Relaxed surfaces of FeIr5 (Cmmm)

Miller indices refer to the conventional cell with roughly a = 3.9 Å, b = 11.5 Å, c = 3.8 Å. A slab's termination, or an adsorbate's site, needn't be the most stable one. Unless it was free, the lattice is the bulk crystal's, which may come from another functional.

A (131) slab with O added as an adsorbate (Fe8Ir40O, net moment 0.4 μB), relaxed in RPBE with the first 24 atoms held:
49
Lattice="8.1774 0 0 -2.7206 9.4342 0 0 0 21.0178" pbc="T T F"
Ir 0.001 1.563 5.983
Ir 2.701 1.558 5.975
Fe 5.42 1.564 5.985
Ir 1.347 3.938 5.951
Ir 4.109 3.938 5.965
Ir 6.783 3.949 5.988
Fe -0.029 6.281 5.985
Ir 2.73 6.28 5.983
Ir 5.429 6.275 5.975
Ir -1.34 8.655 5.965
Ir 1.334 8.666 5.988
Ir 4.076 8.655 5.951
Fe 2.718 0.002 8.14
Ir 5.425 0.01 8.129
Ir -0.024 4.727 8.129
Ir 2.728 4.701 8.149
Fe 5.447 4.719 8.14
Ir 5.456 9.418 8.149
Ir 1.373 2.349 8.171
Ir 4.091 2.353 8.161
Ir 6.783 2.37 8.164
Ir -1.358 7.07 8.161
Ir 1.334 7.087 8.164
Ir 4.101 7.066 8.171
Ir 6.841 0.755 10.343
Ir 1.389 5.476 10.348
Ir -0.007 7.864 10.348
Ir 1.359 0.77 10.352
Ir 4.084 0.758 10.359
Ir 0.022 3.116 10.375
Fe 2.737 3.125 10.372
Ir 5.448 3.144 10.364
Ir -1.356 5.506 10.364
Ir 4.088 5.489 10.362
Ir 2.745 7.834 10.388
Fe 5.458 7.837 10.373
Fe 0.025 1.563 12.528
Ir 2.764 1.558 12.538
Ir 5.452 1.555 12.527
Ir 1.392 3.828 12.511
Ir 4.071 3.907 12.547
Ir 5.486 6.279 12.541
Ir 4.162 8.633 12.519
Ir -1.411 8.651 12.546
Ir 6.839 3.897 12.558
Ir -0.021 6.249 12.596
Fe 2.783 6.267 12.604
Ir 1.389 8.666 12.628
O 1.437 6.981 13.808

A (131) slab with O added as an adsorbate (Fe8Ir40O, net moment 0.2 μB), relaxed in RPBE with the first 24 atoms held:
49
Lattice="8.1774 0 0 -2.7206 9.4342 0 0 0 21.0178" pbc="T T F"
Ir 0.001 1.563 5.983
Ir 2.701 1.558 5.975
Fe 5.42 1.564 5.985
Ir 1.347 3.938 5.951
Ir 4.109 3.938 5.965
Ir 6.783 3.949 5.988
Fe -0.029 6.281 5.985
Ir 2.73 6.28 5.983
Ir 5.429 6.275 5.975
Ir -1.34 8.655 5.965
Ir 1.334 8.666 5.988
Ir 4.076 8.655 5.951
Fe 2.718 0.002 8.14
Ir 5.425 0.01 8.129
Ir -0.024 4.727 8.129
Ir 2.728 4.701 8.149
Fe 5.447 4.719 8.14
Ir 5.456 9.418 8.149
Ir 1.373 2.349 8.171
Ir 4.091 2.353 8.161
Ir 6.783 2.37 8.164
Ir -1.358 7.07 8.161
Ir 1.334 7.087 8.164
Ir 4.101 7.066 8.171
Ir 1.36 0.766 10.33
Ir -1.378 5.494 10.335
Ir 1.384 5.478 10.345
Ir 4.055 0.781 10.367
Ir 6.841 0.756 10.364
Ir 0.018 3.11 10.403
Fe 2.72 3.115 10.379
Ir 5.446 3.141 10.358
Ir 4.08 5.487 10.352
Ir 2.743 7.829 10.365
Fe 5.465 7.847 10.381
Ir -0.018 7.877 10.379
Ir 5.447 1.571 12.536
Ir 4.064 3.892 12.539
Ir 1.395 3.956 12.517
Ir -0.012 6.273 12.539
Fe 2.761 6.265 12.521
Ir 5.475 6.293 12.529
Ir 4.075 8.561 12.514
Fe -0.004 1.6 12.572
Ir 2.788 1.59 12.637
Ir 6.81 3.909 12.565
Ir -1.386 8.573 12.625
Ir 1.418 8.582 12.556
O 1.289 0.815 13.775

A (131) slab with O added as an adsorbate (Fe8Ir40O, net moment 0.2 μB), relaxed in RPBE with the first 24 atoms held:
49
Lattice="8.1774 0 0 -2.7206 9.4342 0 0 0 21.0178" pbc="T T F"
Ir 0.001 1.563 5.983
Ir 2.701 1.558 5.975
Fe 5.42 1.564 5.985
Ir 1.347 3.938 5.951
Ir 4.109 3.938 5.965
Ir 6.783 3.949 5.988
Fe -0.029 6.281 5.985
Ir 2.73 6.28 5.983
Ir 5.429 6.275 5.975
Ir -1.34 8.655 5.965
Ir 1.334 8.666 5.988
Ir 4.076 8.655 5.951
Fe 2.718 0.002 8.14
Ir 5.425 0.01 8.129
Ir -0.024 4.727 8.129
Ir 2.728 4.701 8.149
Fe 5.447 4.719 8.14
Ir 5.456 9.418 8.149
Ir 1.373 2.349 8.171
Ir 4.091 2.353 8.161
Ir 6.783 2.37 8.164
Ir -1.358 7.07 8.161
Ir 1.334 7.087 8.164
Ir 4.101 7.066 8.171
Ir 4.065 0.78 10.345
Ir -1.379 5.494 10.337
Ir 1.381 5.472 10.35
Ir 1.35 0.769 10.354
Ir 6.832 0.761 10.351
Ir 0.022 3.12 10.385
Fe 2.715 3.128 10.363
Ir 5.453 3.148 10.373
Ir 4.082 5.49 10.355
Ir -0.01 7.842 10.372
Ir 2.741 7.834 10.387
Fe 5.454 7.84 10.379
Fe 0.011 1.508 12.522
Ir 2.724 1.579 12.527
Ir 5.44 1.566 12.527
Ir 4.056 3.9 12.529
Fe 2.782 6.299 12.52
Ir 5.418 6.315 12.535
Ir -1.382 8.611 12.547
Ir 4.106 8.626 12.53
Ir 1.399 3.882 12.628
Ir 6.781 3.889 12.64
Ir 0.006 6.31 12.6
Ir 1.362 8.638 12.558
O 0.012 4.733 13.9
